Relaxed structures: BaZrAs2

Superlattices of BaZrAs2 and SrZrAs2 were built with (0001) interfaces. Each has n planes of Ba and then n of Sr, and n was varied. Indices refer to the conventional cell of the ordered crystal (P63/mmc). Each stands free: its atoms and lattice relaxed, so the two kinds of layer share one in-plane lattice. The two pure crystals are given unstrained, in the same structure.

BaZrAs2 (P63/mmc), relaxed in PBEsol (VASP):
{"group": "P6_3/mmc", "cell": {"a": 4.022, "c": 14.663}, "sites": [["As", "4f", "1/3", "2/3", 0.6009], ["Ba", "2c", "1/3", "2/3", 0.25], ["Zr", "2a", 0, 0, 0]]}

BaZrAs2 (P63/mmc), relaxed in TM (VASP):
{"group": "P6_3/mmc", "cell": {"a": 4.04, "c": 14.758}, "sites": [["As", "4f", "1/3", "2/3", 0.6005], ["Ba", "2c", "1/3", "2/3", 0.25], ["Zr", "2a", 0, 0, 0]]}

BaSrZr2As4 (P-6m2), 1 + 1 superlattice, relaxed in PBEsol (VASP):
{"group": "P-6m2", "cell": {"a": 4.002, "c": 14.336}, "sites": [["As", "2h", "1/3", "2/3", 0.1399], ["As", "2i", "2/3", "1/3", 0.3472], ["Ba", "1d", "1/3", "2/3", 0.5], ["Sr", "1e", "2/3", "1/3", 0], ["Zr", "2g", 0, 0, 0.2431]]}

BaSrZr2As4 (P-6m2), 1 + 1 superlattice, relaxed in TM (VASP):
{"group": "P-6m2", "cell": {"a": 4.018, "c": 14.429}, "sites": [["As", "2h", "1/3", "2/3", 0.1401], ["As", "2i", "2/3", "1/3", 0.3468], ["Ba", "1d", "1/3", "2/3", 0.5], ["Sr", "1e", "2/3", "1/3", 0], ["Zr", "2g", 0, 0, 0.243]]}

BaSrZr2As4 (P-3m1), 2 + 2 superlattice, relaxed in PBEsol (VASP):
{"group": "P-3m1", "cell": {"a": 4.003, "c": 28.661}, "sites": [["As", "2d", "1/3", "2/3", 0.2953], ["As", "2d", "1/3", "2/3", 0.4481], ["As", "2d", "1/3", "2/3", 0.8083], ["As", "2d", "1/3", "2/3", 0.9483], ["Ba", "2d", "1/3", "2/3", 0.6283], ["Sr", "2d", "1/3", "2/3", 0.1217], ["Zr", "1a", 0, 0, 0], ["Zr", "1b", 0, 0, 0.5], ["Zr", "2c", 0, 0, 0.2432]]}

SrZrAs2 (P63/mmc), relaxed in PBEsol (VASP):
{"group": "P6_3/mmc", "cell": {"a": 3.982, "c": 14.022}, "sites": [["As", "4f", "1/3", "2/3", 0.6064], ["Sr", "2c", "1/3", "2/3", 0.25], ["Zr", "2a", 0, 0, 0]]}
